Relaxed structures: P-3m1 CaI2(0001) on Fd-3m C(111)

1 cell of CaI2(0001) on 3 of C(111), with [2-1-10] along [1-21]; the film is strained by −2.5% and −2.5% in the plane and +2.2% along its normal. The learned potential PET-MAD placed the film on the substrate, for up to three pairs of terminations. DFT then relaxed up to 6 Å on each side of the interface, with the rest of the substrate held and the rest of the film rigid, and the same atoms of each slab alone.

The strained slab of P-3m1 CaI2(0001) alone (3 Ca and 6 I atoms), relaxed in r2SCAN+rVV10:
9
Lattice="0 4.3586 0 -3.7747 -2.1793 0 0 0 32" pbc="T T F"
I -0.157 -0.089 7.069
Ca -1.416 2.09 8.888
I -2.674 -0.085 10.713
I -0.161 4.262 14.176
Ca -1.419 2.084 16.006
I -2.678 -0.094 17.837
I -0.161 4.262 21.284
Ca -1.422 2.079 23.113
I -2.68 -0.097 24.931
